Relaxed point defects in Sr2AlNbO6 (Fm-3m)

Each is one defect in a periodic cell, named by the atoms that it adds and removes. Nearby atoms may have rearranged, and its site needn't be the most stable one. Unless it was free, the lattice is the bulk crystal's, which may come from another functional.

One O vacancy (Al8Nb8O47Sr16), relaxed in PBEsol:
79
Lattice="7.765 0 -7.765 -7.765 -7.765 0 0 7.765 -7.765" pbc="T T T"
O 0.008 0 -13.622
Sr 1.941 1.953 -13.577
O 3.886 3.881 -13.623
Sr 5.83 5.823 -13.588
O -0.001 -1.976 -11.647
O -1.982 0 -11.612
Nb 0.008 0 -11.645
O 1.981 0 -11.633
O 3.886 1.907 -11.649
O -0.001 1.976 -11.647
Al 0.003 3.883 -11.648
O 1.909 3.883 -11.648
Nb 3.885 3.883 -11.648
O 5.861 3.883 -11.648
O 3.886 5.858 -11.646
O -0.001 -3.882 -9.741
Sr -1.925 -1.947 -9.712
Sr 1.948 -1.937 -9.702
O -3.938 0 -9.722
O 0.012 0 -9.668
O 3.902 0 -9.741
Sr -1.925 1.947 -9.712
Sr 1.948 1.937 -9.702
Sr 5.83 1.942 -9.707
O -0.001 3.882 -9.741
O 3.886 3.884 -9.672
Sr 1.941 5.812 -9.718
O 0.008 -5.857 -7.765
Nb 0.008 -3.88 -7.765
O 1.981 -3.868 -7.765
O -1.982 -3.847 -7.765
O -3.938 -1.957 -7.765
O 3.902 -1.976 -7.765
O 0.012 -1.903 -7.765
Al -7.739 0 -7.765
Nb -3.87 0 -7.765
O -1.889 0 -7.765
Al 0.02 0 -7.765
O 1.926 0 -7.765
Nb 3.902 0 -7.765
O 5.876 0 -7.765
O 0.012 1.903 -7.765
O -3.938 1.957 -7.765
O 3.902 1.976 -7.765
O -1.982 3.847 -7.765
Nb 0.008 3.88 -7.765
O 1.981 3.868 -7.765
Al 3.883 3.883 -7.765
O 0.008 5.857 -7.765
O -3.88 -3.881 -5.858
O 0.012 0 -5.862
Sr -1.935 -5.823 -5.823
O -0.001 -3.882 -5.789
Sr -5.824 -1.953 -5.812
Sr -1.925 -1.947 -5.818
Sr 1.948 -1.937 -5.828
O -3.938 0 -5.808
O 3.902 0 -5.789
Sr -1.925 1.947 -5.818
Sr 1.948 1.937 -5.828
O -0.001 3.882 -5.789
O -3.88 -5.858 -3.881
Al -7.762 -3.883 -3.883
O -5.856 -3.883 -3.883
Nb -3.88 -3.883 -3.883
O -1.904 -3.883 -3.883
O -0.001 -1.976 -3.883
O -3.88 -1.907 -3.884
Al -3.882 0 -3.883
O -1.982 0 -3.918
Nb 0.008 0 -3.885
O 1.981 0 -3.897
Al 3.883 0 -3.882
O -0.001 1.976 -3.883
Sr -5.824 -5.812 -1.953
O -3.88 -3.884 -1.907
Sr -1.935 -1.942 -1.942
O 0.008 0 -1.908
Al -3.882 -3.883 0
